Relaxed surfaces of Cs3SiSe3 (C2/m)

Miller indices refer to the conventional cell with roughly a = 9.8 Å, b = 14.1 Å, c = 9.0 Å, beta = 116.3°. A slab's termination, or an adsorbate's site, needn't be the most stable one. Unless it was free, the lattice is the bulk crystal's, which may come from another functional.

A (110) slab (24 Cs, 24 Se and 8 Si atoms), relaxed in r2SCAN:
56
Lattice="8.9057 0 0 4.2427 16.4639 0 0 0 31.1641" pbc="T T F"
Cs 4.533 14.679 8.284
Se 9.092 1.485 9.361
Cs 6.764 4.507 9.497
Se 11.33 9.959 9.504
Cs 8.832 12.439 9.654
Se 8.874 7.172 10.228
Cs 3.741 0.984 10.256
Cs 5.838 9.157 10.268
Se 10.856 15.281 10.381
Si 8.017 0.513 11.128
Si 10.247 8.765 11.115
Se 6.23 14.457 11.422
Se 4.256 6.238 11.468
Cs 1.243 4.204 11.655
Se 6.712 2.092 12.158
Cs 11.987 12.312 12.167
Se 8.883 10.233 12.322
Si 2.939 7.723 12.642
Si 4.986 15.998 12.641
Se 2.121 1.179 13.459
Cs 7.276 7.133 13.541
Se 4.283 9.345 13.597
Cs 9.341 15.477 13.659
Cs 4.441 3.958 14.295
Cs 6.581 12.092 14.297
Se 1.888 6.589 14.361
Se 4.008 14.956 14.443
Cs 7.919 1.996 15.489
Cs 9.892 9.858 15.675
Se 9.14 13.362 16.721
Se 7.017 5.265 16.803
Cs 4.464 7.897 16.869
Cs 6.567 16.226 16.867
Cs 3.807 12.841 17.505
Se 4.623 2.51 17.567
Cs 1.63 4.721 17.623
Se 6.785 10.675 17.705
Si 5.967 4.132 18.522
Si 8.162 12.32 18.523
Se 8.929 1.622 18.842
Se 11.099 9.763 19.006
Cs 10.067 16.007 18.997
Cs 7.662 7.651 19.509
Se 4.649 5.617 19.696
Se 6.919 13.861 19.742
Si 7.565 3.089 20.049
Si 9.794 11.342 20.036
Se 11.198 13.037 20.783
Cs 3.068 2.697 20.896
Se 8.938 4.683 20.937
Cs 5.165 10.87 20.908
Cs 4.317 15.879 21.51
Se 6.482 1.896 21.66
Cs 2.142 7.348 21.667
Se 8.72 10.369 21.803
Cs 8.615 13.64 22.88

A (110) slab (12 Cs, 12 Se and 4 Si atoms), relaxed in r2SCAN with the first 11 atoms held:
28
Lattice="8.5009 0 0 -2.2224 8.6239 0 0 0 29.9827" pbc="T T F"
Se 4.876 6.055 12.217
Si 0.268 0.903 12.663
Se 6.828 1.776 13.535
Cs -0.268 5.229 13.563
Cs 3.621 3.341 14.313
Se 1.58 0.153 14.401
Cs 4.789 7.145 15.582
Se 1.72 5.513 16.763
Cs -0.321 2.325 16.851
Cs 3.568 0.437 17.601
Se 4.973 3.89 17.629
Cs 1.396 0.866 8.196
Se 4.623 8.509 9.41
Cs 2.615 5.485 9.637
Se -0.594 6.802 10.214
Cs 6.57 3.409 10.367
Si 5.973 7.733 11.121
Se 1.413 2.485 11.366
Cs 2.009 8.573 12.081
Si 3.034 4.767 18.533
Se 4.754 8.259 18.865
Cs -0.869 5.503 19.452
Se 1.896 3.096 19.604
Si 3.581 6.61 20.034
Se 1.647 7.551 20.791
Cs 5.082 2.307 21.044
Cs 0.691 0.191 21.673
Se 4.869 5.852 21.715

A (010) slab (12 Cs, 12 Se and 4 Si atoms), relaxed in r2SCAN:
28
Lattice="8.9057 0 0 4.2427 8.7115 0 0 0 30.3504" pbc="T T F"
Cs 3.516 7.041 8.194
Cs 6.791 4.298 9.605
Se 6.397 7.984 9.786
Se 6.68 0.809 9.881
Se 3.953 5.736 11.491
Cs 3.644 1.946 11.632
Si 5.039 7.781 11.623
Si 8.073 0.903 11.708
Cs 9.351 6.778 11.715
Se 9.125 2.946 11.823
Se 6.311 7.821 13.535
Se 6.755 0.693 13.592
Cs 6.516 4.259 14.143
Cs 3.093 6.341 15.057
Cs 0.972 1.985 15.293
Cs 8.637 8.614 16.207
Se 4.19 3.465 16.815
Se 8.876 5.049 16.758
Se 11.246 7.302 18.527
Cs 7.229 2.422 18.636
Si 10.195 5.259 18.643
Si 2.918 3.426 18.727
Cs 5.766 6.302 18.718
Se 1.831 1.381 18.86
Se 8.801 5.165 20.469
Se 4.276 3.628 20.564
Cs 8.912 8.654 20.745
Cs 1.395 2.685 22.156

A (11-1) slab (12 Cs, 12 Se and 4 Si atoms), relaxed in r2SCAN with the first 9 atoms held:
28
Lattice="8.5009 0 0 3.3 9.3136 0 0 0 30.6539" pbc="T T F"
Cs 1.901 0.109 13.08
Se 7.102 6.156 13.313
Se 4.12 2.768 14.145
Cs 9.09 8.869 15.035
Cs 4.033 6.101 15.327
Cs 7.477 3.333 15.619
Se 0.646 0.121 16.509
Se 9.465 6.046 17.341
Cs 2.865 2.78 17.574
Cs 3.862 4.954 8.382
Cs 7.393 1.915 8.989
Se 7.068 5.235 9.645
Se 4.013 2.098 10.38
Cs 8.812 8.066 10.931
Se 3.921 6.511 11.356
Si 5.843 5.248 11.641
Si 5.25 2.953 12.169
Cs 9.873 4.132 12.225
Se 7.187 1.708 12.323
Se 6.062 1.284 18.137
Si 7.948 0.015 18.497
Cs 6.859 8.232 18.928
Si 10.737 7.007 19.01
Se 4.217 5.84 19.121
Se 0.755 0.939 20.112
Cs 7.509 4.04 20.056
Se 9.553 6.94 20.945
Cs 4.097 7.525 22.28

A (001) slab (12 Cs, 12 Se and 4 Si atoms), relaxed in r2SCAN:
28
Lattice="8.5009 0 0 -2.9785 7.962 0 0 0 32.3932" pbc="T T F"
Cs 2.095 6.99 8.462
Se 7.145 1.279 9.906
Cs 1.926 2.722 9.861
Se -1.253 7.103 9.924
Si 5.282 7.585 11.034
Se 3.927 5.714 11.136
Cs 6.941 4.034 12.028
Cs 1.25 7.919 12.323
Si 0.261 0.383 13.306
Se 1.571 2.288 13.289
Se -1.585 6.693 14.443
Se 6.836 0.879 14.455
Cs 3.587 5.132 14.736
Cs -0.33 3.762 16.141
Cs 3.63 0.996 16.252
Cs 5.236 7.588 17.657
Se 4.965 3.878 17.938
Se 1.906 6.026 17.95
Se 1.729 2.47 19.104
Si 3.039 4.375 19.087
Cs -0.929 4.801 20.071
Cs 4.86 0.724 20.365
Se 4.896 7.006 21.257
Si 3.54 5.135 21.36
Cs 1.374 2.036 22.533
Se 4.656 3.479 22.487
Se 1.574 5.617 22.469
Cs -1.774 5.73 23.931
